Relaxed structures: amorphous SiO2/HfO2 with an oxide layer of 50% Sr and 50% U

Each slab has the added oxide between SiO2 below and HfO2 above. Learned potentials melted, quenched and relaxed it. DFT then relaxed only its middle, for up to 12 steps.

A slab (Hf24O112Si24Sr4U4), relaxed in r2SCAN:
168
Lattice="10.5 0 0 0 10.5 0 0 0 30" pbc="T T F"
O 0.204 5.249 5.334
O 2.096 7.242 5.467
O 9.776 2.42 5.589
O 7.091 1.838 5.734
O 10 7.893 5.689
O 7.37 8.236 5.672
O 4.869 7.239 5.803
O 8.949 10.359 5.798
Si 0.604 6.722 5.954
Si 8.625 1.405 6.22
Si 10.411 3.842 6.171
O 4.255 3.054 6.339
Si 3.409 7.758 6.312
Si 8.78 8.806 6.271
O 3.461 9.398 6.336
Si 6.324 7.329 6.525
Si 5.748 2.313 6.622
O 7.015 5.874 6.714
O 1.421 3.504 6.754
O 5.224 0.851 7.143
O 9.135 4.276 7.083
O 2.651 1.291 7.33
Si 2.862 2.906 7.26
Si 3.783 0.12 7.367
O 6.499 3.457 7.494
Si 7.624 4.631 7.538
O 0.657 6.54 7.572
O 3.221 7.095 7.79
O 8.755 1.414 7.864
O 8.639 8.682 7.919
O 6.136 8.044 7.988
Si 1.826 6.92 8.613
O 3.176 3.6 8.719
O 3.758 9.966 8.828
Si 7.291 8.768 8.878
Si 7.663 1.397 9.129
O 7.843 4.937 9.101
O 7.026 10.352 9.126
O 0.181 3.991 9.283
O 1.632 8.405 9.319
O 6.271 2.113 9.64
Si 1.813 4.119 9.644
O 2.001 5.736 9.714
Si 9.125 3.96 9.833
Si 2.569 9.633 9.924
O 8.675 2.401 9.993
O 1.908 0.632 10.136
O 7.414 8.082 10.294
O 1.992 3.206 10.959
O 4.189 1.738 11.084
Si 2.576 1.697 11.216
Si 5.768 2.017 11.194
O 9.133 4.601 11.331
O 2.975 9.194 11.446
Sr 7.003 6.059 11.726
O 6.665 0.88 11.98
Sr 8.328 9.544 11.955
O 6.171 3.264 12.174
O 8.975 7.189 12.499
O 9.053 2.35 12.647
O 0.249 9.099 12.65
O 2.184 1.172 12.673
Si 9.442 3.915 12.786
O 0.419 4.233 13.295
Si 10.178 7.699 13.361
U 2.187 9.67 13.394
O 1.05 6.766 13.47
U 7.299 2.08 13.78
O 5.976 6.144 13.767
O 8.38 4.354 13.933
O 6.818 9.075 13.917
O 4.049 9.562 14.009
Si 1.054 5.349 14.285
O 8.67 0.636 14.434
O 5.822 1.254 14.623
O 2.536 4.839 14.603
O 9.763 8.083 14.865
O 1.363 10.446 14.867
Si 5.839 5.837 15.286
U 5.791 9.505 15.339
O 4.924 4.496 15.627
O 0.09 5.571 15.629
O 7.789 2.617 15.903
Si 3.337 4.365 15.945
O 4.913 7.155 15.915
O 2.188 7.925 16.029
O 10.245 2.693 16.112
Hf 8.867 4.373 16.056
O 7.238 5.718 16.161
U 9.56 0.849 16.365
O 7.568 9.898 16.541
O 2.801 3.048 16.633
Hf 0 7.634 16.641
O 4.584 9.808 16.647
Si 3.466 7.208 16.701
O 10.429 9.641 16.921
O 3.001 5.637 16.973
O 8.956 7.586 17.925
O 8.742 4.578 18.039
O 8.697 0.899 18.25
O 0.643 1.234 18.235
Sr 2.303 9.819 18.221
Sr 7.056 2.699 18.349
O 3.636 7.605 18.261
O 6.02 0.609 18.541
Hf 1.999 2.763 18.493
O 6.002 4.827 18.471
O 0.992 7.575 18.492
O 6.346 7.931 18.497
O 0.851 4.539 18.557
Hf 7.378 9.681 18.64
Hf 7.474 6.205 18.67
O 3.329 1.438 19.056
Hf 2.283 5.993 19.116
O 3.266 4.159 19.288
Hf 10.072 0.97 20.01
Hf 9.98 4.364 20.045
Hf 10.17 7.949 20.047
O 8.917 9.57 19.953
Hf 4.835 0.754 20.119
O 8.915 2.687 20.127
O 8.931 6.174 20.126
Hf 4.912 7.963 20.06
O 3.751 9.54 20.128
Hf 4.982 4.593 20.151
O 0.96 2.647 20.468
O 5.773 2.701 20.481
O 6.312 6.241 20.532
O 3.738 6.312 20.453
O 0.845 9.692 20.464
O 0.946 6.174 20.606
O 6.279 9.603 20.551
O 5.035 0.93 22.194
O 10.286 0.931 22.193
O 5.035 4.43 22.196
O 10.286 4.429 22.191
O 5.035 7.929 22.192
O 10.284 7.936 22.192
O 2.314 0.934 22.387
O 7.564 0.928 22.393
O 2.314 4.433 22.389
O 7.562 4.427 22.389
O 2.313 7.935 22.385
O 7.563 7.931 22.391
Hf 1.2 2.683 22.676
Hf 6.448 2.677 22.679
Hf 1.199 6.185 22.673
Hf 6.449 6.179 22.678
Hf 1.196 9.685 22.674
Hf 6.449 9.68 22.679
Hf 3.783 0.931 23.779
Hf 9.036 0.929 23.781
Hf 3.785 4.432 23.78
Hf 9.036 4.428 23.776
Hf 3.783 7.933 23.776
Hf 9.036 7.932 23.779
O 10.331 2.683 24.149
O 10.332 6.184 24.146
O 5.074 9.68 24.146
O 10.327 9.685 24.148
O 2.638 2.684 24.205
O 5.08 2.68 24.153
O 7.889 2.68 24.206
O 2.639 6.185 24.2
O 5.081 6.184 24.152
O 7.891 6.179 24.201
O 2.632 9.684 24.203
O 7.884 9.68 24.212

A slab (Hf24O112Si24Sr4U4), relaxed in r2SCAN:
168
Lattice="10.5 0 0 0 10.5 0 0 0 30" pbc="T T F"
O 7.592 0.254 5.392
O 5.003 0.852 5.383
O 8.409 8.034 5.398
O 10.147 10.115 5.618
O 2.281 0.068 5.669
O 4.732 4.597 5.832
O 7.334 5.437 5.77
O 6.743 2.852 5.938
Si 8.635 9.6 5.92
Si 6.46 1.243 6.053
O 3.147 2.494 6.136
O 2.041 4.934 6.106
Si 3.574 0.929 6.181
O 9.927 5.965 6.203
Si 8.407 6.592 6.228
Si 6.264 4.363 6.388
Si 3.355 4.049 6.521
Si 0.918 10.482 6.567
Si 0.693 5.272 6.974
O 0.814 1.424 7.29
O 8.428 9.501 7.529
O 6.341 0.931 7.645
O 0.218 3.897 7.639
O 3.861 0.274 7.657
O 7.872 6.981 7.72
O 5.873 8.886 7.836
O 0.94 9.397 7.771
O 6.105 4.55 8.02
O 3.555 4.084 8.147
O 1.153 6.205 8.201
Si 7.405 8.448 8.225
Si 5.293 10.36 8.298
Si 0.314 2.493 8.38
Si 1.116 7.9 8.572
O 9.287 2.164 8.773
Si 4.897 4.13 9.06
O 2.486 8.124 9.407
O 10.318 7.902 9.55
O 1.222 2.531 9.725
O 5.004 2.709 9.78
O 7.443 8.348 9.82
O 5.486 0.138 9.872
O 4.897 5.33 10.143
Si 8.809 1.543 10.227
O 8.771 10.441 10.384
Si 5.73 1.556 10.614
O 7.309 2.023 10.72
Si 2.663 8.222 11.031
Si 10.458 7.602 11.136
Si 8.057 9.15 11.059
Si 0.935 2.44 11.344
O 9.82 2.072 11.38
O 3.53 9.512 11.426
O 0.188 6.072 11.462
O 3.15 6.765 11.541
Si 4.581 6.016 11.581
O 1.199 8.47 11.692
O 5.583 7.237 11.943
O 9.134 8.21 11.856
O 1.978 1.371 11.975
O 5.117 1.446 12.111
O 1.084 3.803 12.165
O 6.964 9.464 12.184
O 4.629 4.754 12.606
Si 0.236 5.059 12.772
U 3.535 0.383 13.033
Si 6.038 8.38 13.044
O 9.187 4.888 13.149
Sr 7.708 3.113 13.254
O 4.892 9.403 13.646
O 0.986 5.743 14.031
O 2.322 10.001 14.057
O 9.799 2.278 14.206
Si 4.415 4.308 14.171
O 6.787 7.599 14.189
O 3.634 2.867 14.35
Sr 9.155 7.096 14.405
O 5.924 4.108 14.79
O 3.704 5.56 14.924
O 7.464 1.983 15.531
O 1.327 1.365 15.784
O 0.617 7.428 15.894
U 9.849 2.313 16.073
U 1.901 6.028 16.126
O 1.468 4.059 16.208
Sr 6.049 6.407 16.176
Hf 2.807 2.514 16.271
O 9.189 4.191 16.41
O 8.349 7.678 16.507
Sr 1.239 9.59 16.488
O 4.439 1.245 16.605
O 9.496 0.388 16.705
U 6.067 2.658 16.731
O 3.141 7.557 16.678
O 4.226 3.942 16.946
O 6.908 4.184 17.605
Si 8.64 7.96 18.038
O 0.172 5.764 18.14
O 9.938 2.462 18.229
O 7.336 1.697 18.272
O 2.4 2.223 18.341
O 10.002 8.889 18.428
Hf 9.171 4.538 18.498
O 2.648 5.882 18.523
O 5.175 6.119 18.486
O 7.629 9.23 18.514
O 4.921 9.43 18.541
O 2.371 9.479 18.631
Hf 8.96 0.405 18.699
O 8.152 6.449 18.663
O 4.957 2.474 18.811
Hf 3.782 7.745 18.824
Hf 3.872 0.638 18.971
Hf 4.051 4.373 18.987
O 0.101 0.555 19.913
Hf 1.174 2.363 19.999
Hf 1.159 5.85 19.997
Hf 6.537 2.418 20.118
O 0.064 4.104 20.086
Hf 6.605 6.084 20.086
Hf 0.973 9.128 20.12
Hf 6.37 9.34 20.142
O 7.913 4.144 20.25
O 5.22 7.675 20.347
O 5.337 0.65 20.386
O 2.614 4.076 20.448
O 5.437 4.319 20.397
O 0.071 7.436 20.426
O 7.902 0.675 20.509
O 2.628 0.834 20.543
O 2.575 7.659 20.462
O 7.696 7.757 20.671
O 1.461 2.419 22.172
O 6.709 2.422 22.183
O 1.458 5.923 22.176
O 6.705 5.925 22.189
O 1.456 9.414 22.172
O 6.704 9.418 22.185
O 3.989 2.418 22.373
O 9.237 2.42 22.377
O 3.988 5.918 22.37
O 9.234 5.92 22.377
O 3.985 9.416 22.378
O 9.232 9.415 22.381
Hf 2.876 0.667 22.655
Hf 8.124 0.668 22.667
Hf 2.874 4.168 22.655
Hf 8.122 4.168 22.67
Hf 2.871 7.666 22.658
Hf 8.118 7.668 22.671
Hf 0.214 2.416 23.76
Hf 5.459 2.417 23.767
Hf 0.209 5.917 23.763
Hf 5.454 5.917 23.77
Hf 0.212 9.414 23.762
Hf 5.458 9.416 23.77
O 1.507 0.664 24.126
O 6.754 0.669 24.138
O 1.507 4.163 24.129
O 6.754 4.165 24.144
O 1.507 7.67 24.136
O 6.754 7.672 24.15
O 4.312 0.668 24.189
O 9.567 0.668 24.189
O 4.311 4.17 24.187
O 9.566 4.17 24.191
O 4.311 7.664 24.189
O 9.565 7.665 24.194

A slab (Hf24O112Si24Sr4U4), relaxed in r2SCAN:
168
Lattice="10.5 0 0 0 10.5 0 0 0 30" pbc="T T F"
O 1.678 7.81 5.274
O 2.26 10.498 5.507
O 1.025 2.388 5.717
O 9.948 6.637 5.739
O 1.518 5.007 5.772
O 4.038 8.484 5.926
O 7.526 5.428 6.045
Si 2.509 8.99 6.032
Si 1.042 6.544 6.056
Si 2.102 1.363 6.382
O 3.497 2.172 6.372
O 5.747 3.474 6.447
O 5.216 6.1 6.407
O 5.687 0.768 6.532
Si 0.705 3.779 6.492
O 9.637 4.157 6.465
Si 9.001 5.64 6.594
Si 6.244 4.941 6.893
Si 4.938 7.596 6.935
Si 4.978 2.168 6.986
O 6.199 8.6 7.207
O 2.074 9.091 7.585
O 1.365 6.654 7.655
Si 6.011 10.142 7.673
O 1.629 1.094 7.931
O 0.963 3.523 8.094
O 8.922 6.267 8.086
O 7.383 0.137 8.341
O 4.189 7.248 8.303
O 9.574 1.588 8.39
O 6.573 4.87 8.5
O 4.911 2.234 8.63
Si 1.471 7.997 8.58
Si 0.591 2.062 8.734
O 4.709 10.22 8.699
O 10.448 8.305 9.007
Si 8.236 1.189 9.209
O 7.457 2.596 9.446
Si 9.486 7.006 9.414
Si 4.643 1.006 9.706
Si 6.766 3.985 9.836
Si 3.834 7.365 9.882
O 2.283 7.781 9.935
O 3.12 1.153 10.155
O 8.302 7.776 10.23
O 0.869 2.135 10.33
O 10.059 5.841 10.461
O 8.773 0.745 10.661
O 3.971 5.962 10.658
O 4.606 8.511 10.723
O 5.469 3.822 10.817
O 7.739 4.861 10.776
O 5.587 0.941 10.956
Si 2.286 2.077 11.15
O 2.951 3.583 11.351
Si 4.202 4.602 11.457
Si 9.191 4.837 11.463
O 9.536 3.246 11.658
Si 7.791 7.995 11.714
Si 9.155 1.701 11.921
O 6.396 7.168 11.945
Si 5.5 8.559 12.039
O 6.951 9.444 12.022
O 2.293 1.382 12.576
O 10.122 0.744 12.816
O 7.826 1.535 12.923
O 8.852 8.114 12.925
Sr 5.278 1.877 13.046
O 9.139 5.424 12.963
O 4.528 4.856 13.061
O 4.675 8.904 13.356
U 8.39 10.221 13.911
O 6.568 6.258 14.312
Si 5.488 5.001 14.395
O 6.367 3.632 14.502
U 1.484 0.967 14.595
O 1.274 9.633 14.584
O 3.8 0.523 14.708
O 1.573 2.816 14.672
O 6.346 10.421 14.745
U 8.551 6.428 14.76
Si 4.767 9.76 14.767
O 9.477 0.472 15.207
O 8.223 8.627 15.342
O 10.234 6.757 15.418
O 4.757 5.08 15.842
O 4.858 8.801 16.043
O 8.087 5.205 16.291
Sr 2.742 3.647 16.6
O 1.399 1.006 16.707
O 4.975 2.431 16.827
O 8.221 2.513 16.761
U 6.631 3.467 16.773
Sr 0.052 9.182 16.755
Hf 6.742 9.231 16.864
O 8.179 10.421 17.359
O 6.976 7.536 17.791
Sr 4.548 6.672 18.032
O 6.619 4.898 18.51
O 2.626 5.139 18.54
O 2.438 7.867 18.465
O 5.882 10.079 18.483
O 3.012 2.5 18.65
O 9.94 7.662 18.602
O 6.583 2.235 18.72
O 10.153 2.412 18.657
Hf 8.514 1.264 18.83
O 9.966 5.175 18.77
O 10.228 10.383 18.803
O 3.035 10.482 18.789
Hf 8.266 6.368 18.948
Hf 1.347 1.234 19.016
Hf 4.661 1.25 18.995
Hf 1.132 6.494 19.144
O 4.71 8.012 20.104
Hf 3.046 3.951 20.221
Hf 2.897 9.019 20.168
Hf 6.466 3.814 20.295
Hf 10.057 3.769 20.25
O 8.051 7.943 20.261
Hf 6.321 9.119 20.275
Hf 9.899 9.052 20.259
O 4.748 2.674 20.427
O 8.302 2.761 20.402
O 8.19 0.005 20.517
O 1.316 2.711 20.488
O 4.734 5.156 20.649
O 1.116 7.914 20.61
O 4.798 0.06 20.715
O 1.254 5.234 20.737
O 8.123 5.297 20.673
O 1.278 10.473 20.7
O 2.969 9.353 22.341
O 6.466 9.355 22.342
O 9.969 9.358 22.34
O 2.967 4.103 22.352
O 6.469 4.103 22.354
O 9.969 4.104 22.356
O 2.968 1.379 22.536
O 6.468 1.379 22.54
O 9.968 1.384 22.537
O 2.969 6.626 22.547
O 6.469 6.627 22.545
O 9.969 6.63 22.536
Hf 1.217 0.264 22.823
Hf 4.717 0.263 22.822
Hf 8.218 0.266 22.822
Hf 1.218 5.512 22.836
Hf 4.718 5.513 22.837
Hf 8.219 5.512 22.838
Hf 2.968 2.845 23.932
Hf 6.468 2.845 23.934
Hf 9.969 2.845 23.936
Hf 2.969 8.101 23.928
Hf 6.47 8.102 23.928
Hf 9.969 8.1 23.923
O 1.219 4.138 24.308
O 4.717 4.138 24.307
O 8.217 4.138 24.31
O 1.217 9.391 24.294
O 4.716 9.392 24.295
O 8.215 9.391 24.291
O 1.218 1.696 24.354
O 4.717 1.696 24.352
O 8.218 1.696 24.356
O 1.214 6.951 24.358
O 4.719 6.951 24.361
O 8.222 6.952 24.358

A slab (Hf24O112Si24Sr4U4), relaxed in r2SCAN:
168
Lattice="10.5 0 0 0 10.5 0 0 0 30" pbc="T T F"
O 0.426 2.668 5.234
O 5.72 2.302 5.299
O 3.056 2.138 5.356
O 8.345 2.953 5.386
O 6.562 4.777 5.865
Si 6.883 3.196 5.994
Si 4.426 1.811 6.147
Si 9.728 3.36 6.095
Si 1.737 2.535 6.19
O 10.031 4.957 6.22
O 4.343 6.039 6.189
O 3.531 8.483 6.267
O 1.696 6.511 6.368
O 4.562 0.267 6.523
Si 3.181 6.99 6.769
Si 5.746 5.693 6.913
O 1.871 3.975 6.958
Si 0.891 5.282 7.06
O 1.403 1.349 7.266
O 6.633 6.939 7.402
Si 4.098 9.515 7.39
O 4.299 2.592 7.57
O 6.863 2.815 7.589
O 9.836 2.84 7.649
O 9.449 0.381 8.124
Si 0.095 1.511 8.221
O 5.412 4.876 8.275
O 5.341 8.984 8.279
Si 5.512 3.273 8.389
O 3.284 7.019 8.404
O 7.892 8.933 8.451
O 2.936 9.624 8.542
O 0.522 5.616 8.598
Si 6.588 8.017 8.606
Si 8.464 10.196 9.216
Si 2.961 8.221 9.473
O 7.046 0.428 9.58
O 0.16 1.942 9.815
O 5.733 2.814 9.879
O 1.541 7.692 10.048
Si 0.926 6.175 10.076
O 6.43 7.415 10.081
Si 6.602 1.639 10.548
O 9.377 9.92 10.537
O 1.982 5.062 10.697
O 4.023 8.261 10.707
O 8.04 2.231 10.91
Si 9.642 2.376 11.036
O 10.123 6.349 11.033
O 3.457 2.716 11.146
Si 5.478 7.862 11.322
O 9.737 3.909 11.438
O 5.565 1.157 11.698
Si 2.588 3.978 11.719
O 6.172 9.09 12.13
Si 9.842 10.252 12.064
O 10.02 1.367 12.248
Si 4.073 1.592 12.176
Si 9.608 5.327 12.197
O 3.074 0.351 12.378
O 5.469 6.609 12.351
O 0.742 9.6 12.535
O 1.501 3.139 12.606
O 3.538 4.698 12.835
O 8.212 5.733 12.917
O 8.627 9.779 12.995
O 0.166 5.253 13.422
Si 7.117 9.4 13.417
Si 2.005 10.19 13.441
O 4.27 2.276 13.669
O 7.219 2.695 13.867
Si 3.858 3.811 14.165
U 6.349 6.098 14.151
O 7.31 8.053 14.312
O 2.687 8.99 14.258
O 1.393 0.821 14.475
U 0.613 3.227 14.474
O 6.534 10.484 14.463
O 5.195 4.279 14.905
O 4.753 6.922 14.96
O 2.56 3.728 15.103
Sr 9.815 6.723 15.101
O 9.726 2.163 15.227
U 6.377 2.04 15.339
O 7.381 5.963 15.758
O 10.007 9.047 15.826
O 0.102 4.497 15.872
Hf 3.328 8.177 16.046
U 0.381 0.098 16.49
O 7.039 3.33 16.543
Sr 7.062 9.219 16.702
O 2.127 9.7 16.86
O 5.745 1.083 16.975
O 2.227 6.831 16.968
O 8.903 0.681 17.17
O 4.865 8.367 17.161
O 1.164 1.694 17.374
Sr 9.179 3.411 17.449
Sr 5.622 6.17 18.066
O 7.632 7.6 18.682
O 3.757 2.296 18.79
Hf 1.846 6.23 18.817
O 7.591 4.893 18.883
O 0.18 4.963 18.877
O 3.535 5.126 18.863
O 0.066 7.499 18.878
O 0.258 10.254 18.886
O 7.061 10.132 18.979
O 3.772 10.303 19.046
Hf 8.822 0.74 19.192
Hf 2.155 1.046 19.161
Hf 5.462 1.112 19.177
O 7.362 2.157 19.269
Hf 8.992 6.335 19.43
O 9.928 2.336 19.621
O 2.217 7.778 20.108
O 5.381 7.748 20.234
Hf 3.729 3.775 20.341
Hf 7.128 8.713 20.421
Hf 0.295 8.856 20.405
O 1.979 2.518 20.514
Hf 7.056 3.794 20.484
Hf 3.839 8.941 20.51
O 5.382 2.529 20.634
Hf 0.36 3.779 20.555
O 5.484 4.982 20.9
O 1.961 5.064 20.919
O 8.96 7.645 20.913
O 1.928 10.236 20.906
O 9.019 10.168 20.891
O 9 4.817 20.985
O 5.512 10.268 20.954
O 0.232 3.812 22.593
O 3.734 3.812 22.589
O 7.241 3.81 22.593
O 0.231 9.063 22.582
O 3.733 9.064 22.583
O 7.237 9.059 22.584
O 0.231 1.09 22.776
O 3.735 1.09 22.779
O 7.234 1.087 22.774
O 0.229 6.337 22.784
O 3.731 6.337 22.786
O 7.234 6.336 22.785
Hf 1.979 5.223 23.075
Hf 5.482 5.224 23.076
Hf 8.982 5.219 23.079
Hf 1.981 10.476 23.063
Hf 5.483 10.473 23.066
Hf 8.982 10.47 23.062
Hf 0.231 2.555 24.172
Hf 3.734 2.559 24.171
Hf 7.235 2.552 24.172
Hf 0.23 7.811 24.168
Hf 3.73 7.812 24.169
Hf 7.232 7.809 24.171
O 1.984 3.85 24.546
O 5.481 3.85 24.546
O 1.979 9.103 24.535
O 5.478 9.105 24.541
O 8.982 9.102 24.541
O 1.982 1.409 24.591
O 5.487 1.408 24.595
O 8.981 1.403 24.592
O 8.983 3.847 24.554
O 1.979 6.662 24.599
O 5.482 6.664 24.598
O 8.98 6.66 24.602

A slab (Hf24O112Si24Sr4U4), relaxed in r2SCAN:
168
Lattice="10.5 0 0 0 10.5 0 0 0 30" pbc="T T F"
O 8.34 2.939 5.188
O 9.342 5.638 5.427
O 2.795 9.296 5.618
O 4.373 0.968 5.776
O 0.444 3.66 5.786
O 0.24 7.899 5.751
Si 9.357 4.074 5.874
O 2.63 5.498 5.892
O 7.881 7.636 6.148
O 5.598 9.187 6.198
O 5.832 3.13 6.316
Si 9.432 7.019 6.295
Si 4.148 9.952 6.323
O 2.979 3.093 6.393
Si 1.805 4.212 6.518
O 5.072 6.774 6.485
Si 1.552 8.604 6.491
Si 4.413 2.364 6.624
Si 7.42 2.819 6.596
Si 6.339 7.835 6.762
Si 3.541 6.37 6.94
O 8.438 3.956 7.272
O 2.469 7.542 7.355
O 0.802 9.751 7.354
O 7.462 1.465 7.529
O 9.897 6.681 7.835
O 3.784 10.035 7.916
O 1.189 4.68 7.974
O 4.423 2.023 8.212
O 3.766 5.393 8.215
O 6.7 7.83 8.34
Si 0.62 0.262 8.594
O 9.77 1.144 8.58
O 1.883 1.278 8.594
Si 3.447 0.871 8.777
Si 0.252 5.694 8.835
Si 8.202 1.289 8.984
O 9.875 4.653 9.748
O 7.462 5.474 9.671
Si 6.863 6.974 9.705
O 7.995 2.715 9.758
Si 4.152 5.651 9.825
O 0.664 9.75 9.823
O 7.827 0.001 9.88
O 0.744 6.802 9.868
Si 8.395 4.229 10.246
O 5.308 6.785 10.163
O 3.682 0.381 10.3
O 4.625 4.205 10.37
O 7.7 7.964 10.694
O 2.983 6.247 10.753
Si 8.075 9.508 11.159
Si 1.543 6.784 11.257
Si 0.682 9.666 11.417
Si 3.107 0.816 11.769
O 3.362 2.4 11.816
Si 4.582 3.475 11.819
O 1.571 8.351 11.807
O 9.591 9.55 11.789
O 8.259 4.204 11.88
O 1.52 0.451 11.954
O 6.008 2.819 12.145
O 7.008 9.879 12.315
O 1.001 6.011 12.523
O 4.203 4.582 12.94
U 5.318 8.73 12.91
O 3.959 10.479 12.867
Si 7.388 3.214 12.987
O 6.552 7.381 13.376
O 8.136 1.958 13.563
O 3.787 7.687 13.731
Sr 8.838 6.069 13.93
O 7.043 4.324 14.142
Hf 1.944 6.989 14.231
Si 3.665 4.281 14.44
O 0.127 7.75 14.491
O 3.259 2.718 14.634
O 5.559 9.533 14.668
O 2.314 5.106 14.776
Sr 7.613 0.333 15.275
O 1.757 0.513 15.347
U 3.853 0.896 15.491
O 5.55 1.721 15.47
O 4.68 4.698 15.625
O 2.098 7.508 16.119
Hf 6.652 4.348 16.24
O 8.706 4.758 16.242
O 8.816 7.575 16.241
O 9.803 10.356 16.342
Sr 4.938 7.814 16.428
U 0.016 8.171 16.664
O 3.791 9.959 16.655
O 0.292 3.144 16.868
U 0.831 0.974 17.113
Sr 2.652 4.229 17.244
O 2.687 1.778 17.339
Si 9.927 4.465 17.255
O 0.465 5.766 17.293
O 6.245 5.923 17.407
O 6.571 9.401 17.395
O 6.781 2.924 17.543
O 1.216 9.361 17.603
O 10.379 1.083 18.861
O 9.58 4.441 18.871
O 9.909 7.731 18.911
O 4.685 7.857 19
O 4.637 4.215 19.051
Hf 6.203 9.439 19.23
O 5.276 0.859 19.268
Hf 6.14 2.724 19.406
Hf 0.578 6.087 19.428
Hf 5.842 6.071 19.381
O 1.982 4.695 19.479
O 7.12 7.529 19.978
O 7.02 4.62 20.127
O 8.008 9.927 20.059
O 2.637 9.808 20.248
O 7.895 2.232 20.269
O 1.854 7.153 20.392
Hf 9.406 0.857 20.606
O 2.544 2.358 20.617
Hf 8.942 8.124 20.605
Hf 3.742 0.819 20.705
Hf 3.429 4.102 20.714
Hf 8.84 4.073 20.718
Hf 3.514 8.09 20.694
O 9.824 6.027 21.057
O 4.609 6.081 21.081
O 5.023 2.677 21.207
O 10.199 2.65 21.234
O 5.037 9.56 21.216
O 10.223 9.597 21.225
O 3.712 0.855 22.827
O 8.963 0.854 22.817
O 3.712 4.353 22.826
O 8.963 4.353 22.816
O 3.713 7.852 22.827
O 8.964 7.852 22.816
O 0.989 0.848 23.017
O 6.238 0.848 23.021
O 0.991 4.35 23.016
O 6.238 4.348 23.021
O 6.238 7.848 23.019
O 0.991 7.85 23.014
Hf 5.125 2.599 23.313
Hf 10.377 2.599 23.301
Hf 5.125 6.098 23.312
Hf 10.377 6.099 23.301
Hf 5.126 9.598 23.311
Hf 10.377 9.598 23.3
Hf 2.46 0.848 24.409
Hf 7.714 0.847 24.403
Hf 2.46 4.348 24.409
Hf 7.714 4.348 24.403
Hf 2.459 7.848 24.408
Hf 7.714 7.847 24.402
O 1.313 2.599 24.829
O 3.754 2.602 24.785
O 6.567 2.598 24.834
O 9.007 2.601 24.773
O 1.313 6.1 24.83
O 3.754 6.099 24.784
O 6.567 6.098 24.834
O 9.007 6.1 24.771
O 1.312 9.597 24.831
O 3.755 9.601 24.783
O 6.566 9.597 24.834
O 9.006 9.6 24.77
